Relaxed point defects in LaTiO2N (I212121)

Each is one defect in a periodic cell, named by the atoms that it adds and removes. Nearby atoms may have rearranged, and its site needn't be the most stable one. Unless it was free, the lattice is the bulk crystal's, which may come from another functional.

One interstitial La atom (La13N12O24Ti12, charge +3), loosely relaxed in r2SCAN:
61
Lattice="0 -5.6289 7.7782 0 5.6289 7.7782 -8.421 2.8145 3.8891" pbc="T T T"
Ti -1.432 -0.05 1.918
O -1.142 0.417 3.799
O -4.332 2.427 3.858
La -7.066 2.763 3.927
O -2.662 -1.557 5.234
N -0.005 -1.464 5.487
Ti -1.021 0.026 5.684
O -2.536 1.639 5.823
Ti -4.313 2.828 5.807
O -8.329 1.435 6.014
N -5.499 1.32 6.148
N -0.151 -4.255 6.157
La -3.671 -0.17 6.478
O -4.17 -2.363 7.745
O -1.418 -0.373 7.674
La -6.95 2.79 7.704
O -4.08 3.14 7.746
O -7.17 5.259 7.734
La -4.219 5.574 7.75
La -1.495 -2.86 7.804
O -7.05 -0.449 7.834
La -1.363 2.733 7.761
O -1.513 5.182 7.767
La -4.713 -0.025 8.916
O -0.054 -4.213 9.296
N -2.841 -4.266 9.526
N -2.845 1.38 9.492
O -5.827 1.71 9.607
Ti -4.128 -2.928 9.709
Ti -1.54 -0.052 9.683
Ti -4.061 2.879 9.715
Ti -7.117 5.642 9.667
Ti -7.371 -0.1 9.839
O -5.469 4.361 9.795
N -2.879 -1.396 9.973
O -0.052 -1.403 9.994
N -8.222 4.15 10.01
N -2.735 4.195 10.01
O -5.774 -1.452 10.195
La -4.327 5.632 11.316
La -1.321 2.755 11.543
La -1.426 -2.796 11.639
O -4.284 2.399 11.644
O -6.88 5.975 11.63
O -1.411 0.316 11.666
O -7.154 0.387 11.69
La -6.961 2.789 11.655
La -4.146 -0.036 11.94
O -2.879 -1.38 13.283
O -8.418 4.243 13.311
N -5.574 4.192 13.331
N -5.665 -1.449 13.429
N -0.035 -1.446 13.416
Ti -7.019 -0.051 13.593
Ti -1.34 -0.078 13.618
Ti -4.342 2.632 13.562
Ti -6.861 5.551 13.605
N -5.66 1.355 13.842
O -2.91 1.326 13.909
La -7.083 2.734 15.484
O -5.622 1.426 17.092

One interstitial La atom (La13N12O24Ti12, charge +2, atomic moments summing to 0.8 μB), loosely relaxed in r2SCAN:
61
Lattice="0 -5.6289 7.7782 0 5.6289 7.7782 -8.421 2.8145 3.8891" pbc="T T T"
Ti -1.442 -0.057 1.921
O -1.181 0.436 3.795
O -4.307 2.387 3.858
La -7.066 2.765 3.927
O -2.666 -1.57 5.233
N -0.01 -1.473 5.436
Ti -1.045 0.014 5.676
Ti -4.309 2.822 5.804
O -2.528 1.678 5.853
O -8.329 1.436 6.027
N -0.147 -4.256 6.148
N -5.516 1.343 6.153
La -3.63 -0.153 6.536
O -4.176 -2.371 7.745
O -1.35 -0.391 7.683
La -6.976 2.807 7.713
O -4.102 3.153 7.745
O -7.14 5.27 7.729
La -1.487 -2.878 7.807
O -7.058 -0.474 7.825
La -1.339 2.75 7.781
O -1.497 5.185 7.765
La -4.23 5.581 7.757
La -4.753 -0.065 8.913
O -0.046 -4.221 9.295
N -2.847 -4.274 9.499
N -2.847 1.378 9.47
O -5.82 1.726 9.605
Ti -4.127 -2.943 9.717
Ti -1.555 -0.062 9.659
Ti -4.064 2.857 9.71
Ti -7.115 5.637 9.678
Ti -7.368 -0.078 9.827
O -5.464 4.375 9.812
N -2.879 -1.41 9.976
O -0.056 -1.411 10.019
N -8.22 4.148 9.997
N -2.726 4.19 10.002
O -5.779 -1.476 10.244
La -4.302 5.592 11.345
La -1.329 2.754 11.527
La -1.431 -2.78 11.638
O -4.264 2.389 11.644
O -6.885 5.975 11.635
O -1.419 0.319 11.66
O -7.193 0.413 11.683
La -6.972 2.808 11.659
La -4.15 -0.047 11.927
O -2.881 -1.364 13.276
O -8.412 4.236 13.313
N -5.554 4.208 13.311
N -0.044 -1.455 13.409
N -5.665 -1.437 13.411
Ti -1.34 -0.065 13.614
Ti -7.012 -0.046 13.585
Ti -4.34 2.659 13.561
Ti -6.843 5.56 13.628
N -5.668 1.373 13.826
O -2.911 1.323 13.907
La -7.097 2.721 15.492
O -5.629 1.435 17.084

One interstitial Ti atom (La12N12O24Ti13, charge +4), loosely relaxed in r2SCAN:
61
Lattice="0 -5.6289 7.7782 0 5.6289 7.7782 -8.421 2.8145 3.8891" pbc="T T T"
Ti -1.467 0.071 1.908
O -1.266 0.421 3.842
O -4.274 2.561 3.845
O -2.828 -1.415 5.268
N -0.089 -1.469 5.618
N -5.65 4.076 5.724
Ti -1.267 0.023 5.806
Ti -4.31 2.709 5.896
N -0.028 -4.264 6.126
O -2.895 1.15 6.103
O -8.321 1.423 6.055
Ti -4.194 -0.58 6.192
N -5.427 1.102 6.159
O -4.144 -2.066 7.557
La -1.4 -2.777 7.789
O -7.07 -0.374 7.786
O -1.337 -0.354 7.788
La -7.072 2.772 7.783
La -1.43 2.754 7.765
O -4.15 3.024 7.835
O -7.117 5.202 7.776
O -1.451 5.189 7.794
La -4.21 5.521 7.766
La -4.354 0.314 8.556
O -0.022 -4.219 9.344
N -2.826 -4.178 9.45
N -2.696 1.493 9.599
O -5.806 1.589 9.597
Ti -4.103 -2.726 9.664
Ti -1.444 0.014 9.734
Ti -7.159 5.632 9.691
Ti -7.23 -0.028 9.751
Ti -4.077 2.967 9.84
N -2.814 -1.355 9.924
O -5.557 4.285 9.938
O -5.594 -1.324 9.985
N -8.42 4.223 9.985
N -2.793 4.277 10.018
La -4.304 5.843 11.243
La -7.043 -2.772 11.639
La -1.371 -2.772 11.636
La -7.015 2.765 11.598
La -1.365 2.795 11.601
O -6.944 6.047 11.644
O -7.028 0.305 11.713
O -1.438 0.308 11.719
O -4.219 2.258 11.671
La -4.167 -0.245 11.83
N -5.567 4.166 13.165
O -2.803 -1.565 13.391
O -8.351 4.195 13.356
Ti -4.283 2.49 13.529
Ti -6.978 -0.076 13.626
Ti -1.276 -0.038 13.642
Ti -6.979 5.618 13.567
N -5.609 1.309 13.934
O -2.844 1.343 13.983
O -8.406 1.385 13.952
La -7.033 2.789 15.551
O -5.57 1.446 17.102
N -8.404 1.408 17.265

One interstitial Ti atom (La12N12O24Ti13, charge +3, atomic moments summing to 0.9 μB), loosely relaxed in r2SCAN:
61
Lattice="0 -5.6289 7.7782 0 5.6289 7.7782 -8.421 2.8145 3.8891" pbc="T T T"
Ti -1.445 0.031 1.909
O -1.238 0.392 3.838
O -4.309 2.508 3.842
O -2.753 -1.469 5.366
N -0.044 -1.437 5.63
N -5.636 4.12 5.7
Ti -1.242 0.002 5.804
Ti -4.307 2.724 5.872
O -2.87 1.224 5.981
N -0.053 -4.243 6.149
Ti -4.134 -0.37 6.121
O -8.347 1.42 6.054
N -0.002 1.413 6.116
N -5.473 1.181 6.168
O -4.146 -2.15 7.61
La -1.447 -2.774 7.767
O -7.09 -0.379 7.802
O -1.428 -0.338 7.784
La -7.025 2.747 7.777
La -1.415 2.739 7.79
O -4.109 3.054 7.8
O -7.134 5.192 7.766
O -1.466 5.176 7.78
La -4.209 5.527 7.755
La -4.356 0.138 8.602
O -0.026 -4.219 9.322
N -2.817 -4.198 9.465
N -2.712 1.476 9.618
O -5.78 1.574 9.583
Ti -4.099 -2.784 9.687
Ti -1.442 0.006 9.747
Ti -7.163 5.625 9.688
Ti -7.235 -0.033 9.772
Ti -4.065 2.905 9.8
O -5.574 4.259 9.912
O -5.628 -1.363 10.022
N -2.817 -1.375 9.985
N -2.791 4.255 9.999
O -0.005 -1.429 10.055
La -4.304 5.761 11.224
La -1.383 -2.797 11.65
La -6.974 2.783 11.604
La -1.368 2.815 11.615
O -6.962 6.047 11.633
La -7.039 -2.786 11.655
O -7.017 0.336 11.712
O -1.404 0.345 11.714
O -4.246 2.33 11.684
La -4.164 -0.157 11.852
N -5.587 4.206 13.219
O -2.806 -1.528 13.336
O -8.363 4.192 13.322
Ti -6.977 -0.058 13.624
Ti -1.283 -0.035 13.635
Ti -4.295 2.581 13.577
Ti -6.945 5.583 13.569
N -5.623 1.342 13.928
O -2.877 1.326 13.959
La -7.025 2.791 15.538
O -5.572 1.419 17.092
N -8.405 1.413 17.254

O in place of one La atom (La11N12O25Ti12, charge +1), loosely relaxed in r2SCAN:
60
Lattice="0 -5.6289 7.7782 0 5.6289 7.7782 -8.421 2.8145 3.8891" pbc="T T T"
Ti -1.486 -0.009 1.878
La -1.389 2.757 3.825
O -1.371 0.314 3.887
O -4.13 2.418 3.906
O -2.977 -1.256 5.475
N -0.164 -1.571 5.714
Ti -1.334 0.047 5.82
Ti -4.405 2.732 5.796
O -2.736 1.497 6.116
N -5.582 1.303 6.191
O -8.419 1.413 6.158
La -7.109 2.914 7.586
La -4.115 -0.02 7.695
O -4.097 3.174 7.74
O -1.565 5.321 7.72
O -4.045 -2.497 7.768
O -1.548 -0.344 7.772
La -1.418 2.797 7.781
O -7.118 5.356 7.775
La -4.27 5.61 7.83
La -1.443 -2.77 7.874
O -7.317 -0.507 7.886
O -5.753 1.483 9.27
O -0.124 1.487 9.328
N -2.884 -4.3 9.542
O -0.194 -4.021 9.598
Ti -7.037 0.246 9.622
N -2.909 1.343 9.588
Ti -4.118 -2.892 9.749
Ti -4.111 2.869 9.683
Ti -1.538 0.018 9.753
Ti -7.134 5.689 9.754
O -5.651 -1.401 9.896
O -5.55 4.289 9.893
N -2.787 -1.452 10.003
N -8.385 4.158 9.953
N -2.769 4.178 9.961
N -7.154 -2 10.71
O -6.905 -2.673 11.607
La -4.335 -0.012 11.61
O -6.937 0.335 11.608
O -4.365 2.465 11.638
La -4.271 5.604 11.626
O -1.196 0.401 11.699
La -7.065 2.931 11.7
La -1.453 2.863 11.666
O -6.917 5.791 11.687
O -2.929 -1.252 13.207
N -0.114 -1.45 13.407
N -5.695 -1.475 13.508
N -5.734 4.116 13.549
Ti -1.519 -0.163 13.555
Ti -6.912 -0.024 13.574
Ti -4.325 2.852 13.603
Ti -6.978 5.658 13.595
N -5.477 1.297 13.847
O -8.328 1.539 13.759
O -2.385 1.627 13.768
La -7.028 2.706 15.478
O -5.642 1.411 17.112

O in place of one La atom (La11N12O25Ti12, charge +3), loosely relaxed in r2SCAN:
60
Lattice="0 -5.6289 7.7782 0 5.6289 7.7782 -8.421 2.8145 3.8891" pbc="T T T"
Ti -1.489 0.016 1.898
O -1.489 0.228 3.9
O -4.065 2.452 3.93
La -1.457 2.705 3.867
O -3.016 -1.226 5.608
N -0.17 -1.603 5.675
Ti -1.298 -0.061 5.83
Ti -4.276 2.58 5.857
N -5.479 1.192 6.133
O -8.36 1.442 6.144
O -2.702 1.607 6.173
O -4.083 -2.662 7.744
La -4.103 -0.144 7.744
La -7.107 2.867 7.691
O -4.472 3.281 7.657
O -6.876 5.293 7.7
O -1.534 5.41 7.719
La -1.449 -2.822 7.85
O -1.443 -0.341 7.779
La -1.299 2.867 7.813
O -7.313 -0.478 7.876
La -4.257 5.699 7.874
O -0.148 1.517 9.387
O -5.814 1.558 9.381
N -2.956 1.301 9.521
N -2.898 -4.316 9.587
Ti -6.976 0.194 9.649
Ti -4.128 2.887 9.638
O -0.211 -3.972 9.681
O -5.428 -1.179 9.731
Ti -1.525 0.046 9.732
Ti -4.121 -2.846 9.781
N -8.336 4.12 9.814
N -2.734 4.124 9.794
Ti -7.107 5.677 9.755
N -2.671 -1.511 9.936
O -5.517 4.33 9.983
N -7.492 -2.01 10.984
La -4.266 0.075 11.523
O -7.032 0.298 11.606
O -4.26 2.547 11.609
La -1.438 2.845 11.625
La -4.247 5.593 11.62
O -1.222 0.354 11.692
La -7.036 2.964 11.671
O -6.997 5.75 11.695
O -6.79 -2.32 11.917
N -6.099 -1.806 12.876
O -3.069 -1.171 13.305
N -0.15 -1.509 13.422
Ti -1.569 -0.154 13.569
Ti -7.026 0.162 13.608
Ti -4.314 2.823 13.578
N -5.779 4.016 13.565
Ti -6.977 5.626 13.61
N -5.374 1.116 13.688
O -2.359 1.642 13.708
O -8.175 1.601 13.785
La -6.985 2.79 15.615
O -5.678 1.462 17.195

O in place of one La atom (La11N12O25Ti12, charge -3), loosely relaxed in r2SCAN:
60
Lattice="0 -5.6289 7.7782 0 5.6289 7.7782 -8.421 2.8145 3.8891" pbc="T T T"
Ti -1.49 -0.099 1.917
La -1.336 2.73 3.83
O -1.44 0.313 3.92
O -4.09 2.387 3.9
O -2.801 -1.447 5.491
N -0.014 -1.513 5.701
Ti -4.349 2.757 5.806
Ti -1.262 -0.057 5.859
N -5.543 1.35 6.141
O -2.751 1.403 6.181
O -8.402 1.451 6.244
La -7.019 2.765 7.718
La -1.488 -2.899 7.793
O -4.098 -2.446 7.785
O -1.429 -0.421 7.797
O -7.009 -0.348 7.761
La -4.256 -0.025 7.819
La -1.409 2.709 7.786
O -4.108 3.178 7.782
O -6.979 5.22 7.822
O -1.523 5.179 7.77
La -4.257 5.593 7.802
O -5.687 1.527 9.326
O -0.093 1.498 9.434
N -2.883 -4.333 9.479
N -2.881 1.307 9.495
O -0.164 -3.962 9.651
Ti -4.093 2.736 9.728
Ti -4.115 -2.911 9.766
O -5.398 -1.217 9.832
Ti -7.061 -0.061 9.804
Ti -1.49 -0.095 9.754
Ti -7.099 5.655 9.78
N -2.678 -1.541 9.981
N -8.359 4.136 9.97
N -2.73 4.133 10.014
O -5.501 4.298 10.065
O -7.961 -1.345 10.961
La -4.204 -0.099 11.662
O -1.471 0.368 11.68
O -6.654 0.562 11.724
O -4.263 2.369 11.679
La -1.333 2.812 11.686
La -6.974 2.885 11.693
La -4.153 5.546 11.703
O -7.032 5.878 11.677
O -2.818 -1.408 13.242
N -0.082 -1.535 13.313
N -5.629 4.193 13.401
N -5.582 -1.407 13.487
N -0.009 1.3 13.511
Ti -1.349 -0.179 13.618
Ti -6.887 -0.074 13.574
Ti -6.899 5.644 13.586
Ti -4.325 2.723 13.653
O -8.296 1.575 13.929
N -5.573 1.382 13.997
O -2.813 1.38 13.965
La -6.998 2.781 15.617
O -5.631 1.441 17.123

O in place of one La atom (La11N12O25Ti12, charge -5), loosely relaxed in r2SCAN:
60
Lattice="0 -5.6289 7.7782 0 5.6289 7.7782 -8.421 2.8145 3.8891" pbc="T T T"
Ti -1.541 -0.07 1.921
O -0.031 -1.411 2.209
O -1.383 0.355 3.888
O -4.279 2.406 3.89
O -2.817 -1.493 5.407
N -0.018 -1.417 5.549
Ti -1.284 -0.097 5.811
Ti -4.349 2.769 5.836
N -5.526 4.169 6.04
N -0.035 -4.206 6.108
O -2.842 1.293 6.091
N -0.023 1.39 6.137
N -5.597 1.336 6.247
O -3.94 -2.597 7.709
O -7.309 -0.38 7.706
La -1.465 2.729 7.701
La -7.071 2.774 7.712
La -1.493 -2.947 7.781
O -1.595 -0.44 7.779
La -4.239 -0.07 7.839
O -3.926 3.069 7.814
O -7.144 5.231 7.808
O -1.637 5.218 7.779
La -4.328 5.553 7.771
O -5.581 -1.45 9.311
O -0.073 1.388 9.266
O -5.67 1.414 9.368
O -0.116 -4.109 9.527
N -2.894 -4.311 9.571
N -2.832 1.319 9.649
Ti -1.47 -0.114 9.71
Ti -4.083 2.731 9.741
Ti -7.117 5.643 9.724
Ti -4.169 -2.883 9.781
O -5.542 4.231 9.853
N -2.799 -1.488 10.031
Ti -7.047 -0.109 9.977
N -2.782 4.161 10.084
O -0.013 -1.345 10.159
La -1.297 -2.853 11.61
O -6.038 -0.639 11.576
La -6.989 2.958 11.635
O -1.294 0.347 11.696
O -7.74 0.783 11.719
O -4.406 2.462 11.657
La -1.299 2.798 11.676
La -4.186 5.567 11.679
O -6.8 5.774 11.666
La -3.939 -0.02 11.805
O -2.718 -1.565 13.263
Ti -6.906 -0.112 13.325
N -0.001 -1.46 13.416
Ti -4.371 2.76 13.631
N -5.624 4.186 13.565
Ti -6.923 5.692 13.611
Ti -1.208 -0.034 13.688
N -5.672 1.345 13.812
O -2.855 1.267 13.761
La -7.028 2.806 15.617
O -5.602 1.36 17.045

O in place of one La atom (La11N12O25Ti12, charge +2, atomic moments summing to 0.8 μB), loosely relaxed in r2SCAN:
60
Lattice="0 -5.6289 7.7782 0 5.6289 7.7782 -8.421 2.8145 3.8891" pbc="T T T"
N -2.912 1.303 1.799
Ti -1.494 0.014 1.887
O -1.465 0.23 3.891
O -4.072 2.442 3.92
La -1.448 2.702 3.868
O -3.02 -1.233 5.56
N -0.176 -1.623 5.706
Ti -1.288 -0.049 5.825
Ti -4.318 2.605 5.845
N -5.491 1.19 6.121
O -8.37 1.434 6.138
O -2.71 1.601 6.146
La -7.107 2.884 7.648
O -4.043 -2.633 7.743
La -4.112 -0.132 7.74
O -4.421 3.273 7.667
O -6.905 5.306 7.702
O -1.56 5.356 7.716
La -1.441 -2.815 7.848
O -1.491 -0.339 7.77
La -1.329 2.835 7.795
O -7.334 -0.481 7.862
La -4.259 5.692 7.882
O -5.814 1.569 9.302
O -0.159 1.507 9.37
N -2.962 1.297 9.529
Ti -6.957 0.203 9.639
Ti -4.125 2.878 9.647
O -0.225 -3.98 9.658
O -5.452 -1.184 9.698
Ti -1.533 0.024 9.738
Ti -7.126 5.695 9.745
Ti -4.135 -2.84 9.773
N -8.333 4.103 9.822
N -2.736 4.119 9.824
N -2.684 -1.52 9.958
O -5.509 4.339 9.969
N -7.558 -1.939 11.254
La -4.292 0.047 11.542
O -6.894 0.394 11.586
O -4.308 2.518 11.61
La -1.436 2.849 11.642
La -7.039 2.946 11.65
La -4.251 5.595 11.611
O -1.216 0.362 11.683
O -7.004 5.745 11.683
O -6.652 -2.379 11.972
N -6.038 -1.722 13.028
O -3.058 -1.184 13.282
N -0.163 -1.515 13.378
Ti -1.561 -0.172 13.564
Ti -6.967 0.143 13.585
Ti -4.313 2.834 13.582
N -5.779 4.02 13.563
Ti -6.99 5.63 13.599
N -5.362 1.142 13.75
O -8.198 1.587 13.737
O -2.342 1.629 13.711
La -7.012 2.78 15.579
O -5.694 1.468 17.174

O in place of one La atom (La11N12O25Ti12, charge -2, atomic moments summing to 0.7 μB), loosely relaxed in r2SCAN:
60
Lattice="0 -5.6289 7.7782 0 5.6289 7.7782 -8.421 2.8145 3.8891" pbc="T T T"
Ti -1.491 -0.098 1.91
La -1.339 2.71 3.836
O -1.41 0.291 3.915
O -4.108 2.396 3.9
O -2.841 -1.389 5.482
N -0.072 -1.595 5.725
Ti -4.366 2.751 5.805
Ti -1.276 -0.055 5.86
N -5.547 1.335 6.139
O -8.404 1.441 6.225
O -2.735 1.419 6.161
La -7.037 2.778 7.696
O -4.062 -2.452 7.786
O -7.019 -0.36 7.765
O -1.437 -0.393 7.801
La -4.248 -0.022 7.808
La -1.402 2.697 7.802
O -4.11 3.167 7.777
O -7 5.24 7.813
O -1.551 5.178 7.761
La -4.256 5.589 7.824
La -1.501 -2.844 7.877
O -5.721 1.532 9.331
O -0.1 1.493 9.442
N -2.896 -4.341 9.504
N -2.897 1.301 9.514
O -0.174 -3.963 9.638
Ti -4.1 2.75 9.72
Ti -4.134 -2.903 9.778
O -5.392 -1.208 9.831
Ti -1.494 -0.081 9.768
Ti -7.026 -0.007 9.795
Ti -7.093 5.659 9.777
N -2.667 -1.548 9.986
N -8.348 4.116 9.953
N -2.728 4.121 10.014
O -5.496 4.318 10.03
O -7.9 -1.4 10.961
La -4.226 -0.088 11.649
O -1.431 0.371 11.692
O -6.665 0.568 11.722
O -4.263 2.385 11.674
La -1.373 2.815 11.675
La -6.974 2.899 11.691
La -4.172 5.56 11.697
O -7.024 5.849 11.676
O -2.867 -1.387 13.241
N -0.105 -1.531 13.327
N -5.643 4.163 13.43
N -5.614 -1.426 13.493
Ti -1.412 -0.228 13.608
Ti -6.884 -0.069 13.58
Ti -4.293 2.745 13.647
Ti -6.912 5.642 13.597
O -2.664 1.467 13.919
O -8.278 1.578 13.897
N -5.515 1.36 13.998
La -6.977 2.773 15.542
O -5.652 1.458 17.109
N -8.322 4.024 17.498

O in place of one La atom (La11N12O25Ti12, charge -4, atomic moments summing to 0.8 μB), loosely relaxed in r2SCAN:
60
Lattice="0 -5.6289 7.7782 0 5.6289 7.7782 -8.421 2.8145 3.8891" pbc="T T T"
Ti -1.513 -0.053 1.915
O -0.007 -1.379 2.256
O -1.46 0.364 3.893
O -4.22 2.365 3.901
O -2.825 -1.472 5.432
N -0.018 -1.416 5.53
Ti -1.279 -0.1 5.806
Ti -4.291 2.672 5.804
N -5.557 4.153 5.979
N -0.041 -4.204 6.088
N -0.022 1.395 6.099
N -5.563 1.313 6.215
O -2.835 1.349 6.171
O -3.985 -2.581 7.718
O -7.261 -0.374 7.713
La -1.458 2.741 7.718
La -1.498 -2.93 7.763
O -1.551 -0.44 7.774
La -7.026 2.73 7.755
O -4.075 3.131 7.792
O -7.071 5.197 7.776
O -1.599 5.213 7.771
La -4.287 5.61 7.751
La -4.254 -0.085 7.853
O -0.085 1.423 9.287
O -5.573 -1.425 9.408
O -5.669 1.388 9.434
N -2.907 -4.324 9.52
O -0.176 -4.073 9.541
N -2.848 1.32 9.573
Ti -1.477 -0.101 9.71
Ti -4.085 2.75 9.729
Ti -7.114 5.647 9.724
Ti -4.155 -2.889 9.77
O -5.548 4.231 9.924
N -2.787 -1.494 10.019
Ti -7.051 -0.147 9.998
N -2.767 4.149 10.033
La -1.291 -2.852 11.608
La -7.01 2.963 11.639
O -1.329 0.363 11.678
O -7.692 0.763 11.697
O -4.346 2.457 11.653
La -1.293 2.809 11.676
La -4.193 5.519 11.652
O -6.864 5.808 11.658
O -6.071 -0.8 11.76
La -3.97 -0.009 11.792
O -2.726 -1.542 13.256
Ti -6.948 -0.076 13.376
N -5.639 4.182 13.514
Ti -4.37 2.767 13.617
Ti -6.927 5.684 13.598
Ti -1.225 -0.05 13.667
O -2.857 1.274 13.776
N -5.664 1.354 13.799
O -8.407 1.486 14.037
La -7.014 2.819 15.625
O -5.604 1.361 17.049
N -8.419 1.36 17.247

O in place of one Ti atom (La12N12O25Ti11, charge -2, atomic moments summing to 1.6 μB), loosely relaxed in r2SCAN:
60
Lattice="0 -5.6289 7.7782 0 5.6289 7.7782 -8.421 2.8145 3.8891" pbc="T T T"
Ti -1.507 -0.007 1.919
O -3.806 2.408 3.714
O -1.477 0.457 3.89
La -4.103 0.037 3.978
O -2.69 -1.567 5.476
O -5.31 2.031 5.472
Ti -1.293 0.024 5.83
N -0.038 -4.147 6.089
N -0.069 1.497 6.089
O -8.226 1.573 6.197
O -2.877 1.029 6.265
N -5.56 1.277 6.43
La -1.799 2.793 7.528
La -1.471 -2.842 7.711
O -4.201 -2.424 7.73
La -4.263 5.596 7.736
O -7.045 -0.443 7.752
O -1.191 -0.441 7.787
O -1.282 5.198 7.787
O -6.989 5.282 7.825
La -6.912 2.884 7.868
O -4.321 3.262 7.928
La -4.203 -0.07 7.978
N -2.8 -4.292 9.278
O -0.038 1.532 9.333
O -0.097 -4.08 9.438
O -5.61 1.38 9.441
N -2.796 1.42 9.402
N -8.35 1.463 9.358
Ti -4.07 -2.922 9.725
Ti -1.497 -0.021 9.712
Ti -7.139 0.055 9.727
N -2.758 -1.39 9.845
Ti -4.103 2.791 9.761
Ti -7.123 5.685 9.803
N -2.763 4.217 10.031
O -5.61 -1.438 10.058
O -5.667 4.198 10.135
La -1.381 -2.737 11.634
La -1.344 2.873 11.629
La -7.098 -2.667 11.705
O -7.162 0.464 11.65
O -1.427 0.451 11.667
O -4.2 2.326 11.682
La -7.029 2.825 11.657
O -6.876 6.149 11.719
La -4.167 -0.213 11.807
O -2.629 -1.4 13.334
N -5.715 -1.231 13.255
N -5.613 4.266 13.315
Ti -6.96 0.014 13.61
Ti -1.291 0.018 13.599
Ti -4.317 2.765 13.582
Ti -7.055 5.493 13.558
N -5.647 1.476 13.869
O -2.858 1.313 13.963
O -8.389 1.584 14.056
La -6.943 2.766 15.622
O -5.544 1.381 17.175
N -8.322 1.486 17.253

O in place of one Ti atom (La12N12O25Ti11, charge -4), loosely relaxed in r2SCAN:
60
Lattice="0 -5.6289 7.7782 0 5.6289 7.7782 -8.421 2.8145 3.8891" pbc="T T T"
Ti -1.538 -0.065 1.963
O -0.102 -1.473 2.299
O -4.272 2.388 3.725
O -1.396 0.498 3.885
La -4.138 0.052 3.998
O -2.751 -1.459 5.53
Ti -1.275 -0.02 5.828
N -5.782 1.329 5.975
O -2.726 1.168 6.217
O -5.034 2.113 6.777
O -4.276 -2.368 7.734
La -1.534 2.732 7.678
La -7.081 2.759 7.674
La -1.377 -2.885 7.777
O -1.214 -0.468 7.78
O -6.928 -0.433 7.763
La -4.285 0.081 7.799
O -6.956 5.182 7.764
O -1.424 5.171 7.781
O -3.803 3.524 8.042
N -8.411 1.375 9.311
O -0.002 -4.257 9.383
N -2.818 -4.235 9.372
N -2.782 1.421 9.415
O -5.631 1.545 9.452
Ti -4.097 -2.858 9.682
Ti -7.144 -0.011 9.703
Ti -1.506 -0.02 9.707
Ti -4.089 2.865 9.729
Ti -7.113 5.61 9.689
N -2.795 -1.41 9.916
N -8.374 4.197 9.945
N -8.378 -1.416 9.983
O -5.574 -1.292 10.054
O -5.56 4.313 10.111
O -0.061 -1.409 10.164
N -2.784 4.282 10.255
O -1.364 0.434 11.649
O -7.209 0.492 11.633
La -6.974 2.853 11.607
O -7.113 6.055 11.609
La -6.817 -2.759 11.675
La -1.496 -2.736 11.691
La -4.181 -0.13 11.744
O -4.124 2.346 11.697
La -1.445 2.816 11.685
N -5.704 -1.271 13.158
O -2.696 -1.303 13.195
N -5.6 4.215 13.222
N -0.002 -1.435 13.288
O -8.392 4.171 13.277
Ti -6.973 5.611 13.512
Ti -1.273 -0.06 13.634
Ti -6.936 -0.038 13.57
Ti -4.339 2.826 13.59
N -5.646 1.448 13.831
O -2.778 1.415 13.977
La -4.233 0.054 15.474
La -7.054 2.775 15.503
O -5.664 1.465 17.069

O in place of one Ti atom (La12N12O25Ti11, charge -1, atomic moments summing to 0.8 μB), loosely relaxed in r2SCAN:
60
Lattice="0 -5.6289 7.7782 0 5.6289 7.7782 -8.421 2.8145 3.8891" pbc="T T T"
Ti -1.515 -0.004 1.915
O -3.846 2.351 3.715
La -4.105 -0.001 3.947
O -1.446 0.429 3.896
O -2.667 -1.611 5.503
O -5.316 2.322 5.506
Ti -1.291 0.024 5.841
N -0.061 -4.135 6.045
N -0.079 1.5 6.115
O -8.209 1.542 6.192
O -2.883 1.017 6.257
N -5.517 1.416 6.303
La -1.808 2.8 7.526
La -1.494 -2.849 7.704
O -4.21 -2.441 7.731
O -6.963 -0.398 7.748
La -4.281 5.573 7.742
O -1.179 -0.456 7.798
O -1.292 5.208 7.781
O -7.064 5.29 7.836
La -4.235 -0.063 7.929
La -6.931 2.893 7.885
O -4.315 3.23 7.935
N -2.793 -4.291 9.298
O -0.07 -4.115 9.414
N -2.782 1.407 9.4
N -8.321 1.471 9.384
O -5.585 1.358 9.458
Ti -4.092 -2.923 9.731
Ti -1.515 -0.03 9.698
Ti -7.13 0.053 9.723
Ti -4.096 2.771 9.759
Ti -7.128 5.693 9.803
N -2.786 -1.391 9.854
N -2.759 4.206 10.028
O -5.625 -1.475 10.082
O -5.679 4.182 10.119
La -1.407 -2.758 11.644
La -1.332 2.871 11.626
La -7.165 -2.674 11.653
O -7.114 0.407 11.665
O -1.425 0.434 11.653
O -4.197 2.33 11.687
La -7.018 2.81 11.651
O -6.814 6.17 11.731
La -4.165 -0.185 11.776
O -2.627 -1.42 13.298
O -8.402 4.32 13.251
N -5.57 4.288 13.349
N -5.634 -1.207 13.426
Ti -7.014 0.041 13.628
Ti -1.326 0.019 13.582
Ti -4.309 2.789 13.585
Ti -7.054 5.524 13.553
N -5.677 1.455 13.825
O -2.896 1.278 13.961
O -8.396 1.526 14.059
La -6.963 2.775 15.62
O -5.554 1.367 17.133
N -8.319 1.503 17.299
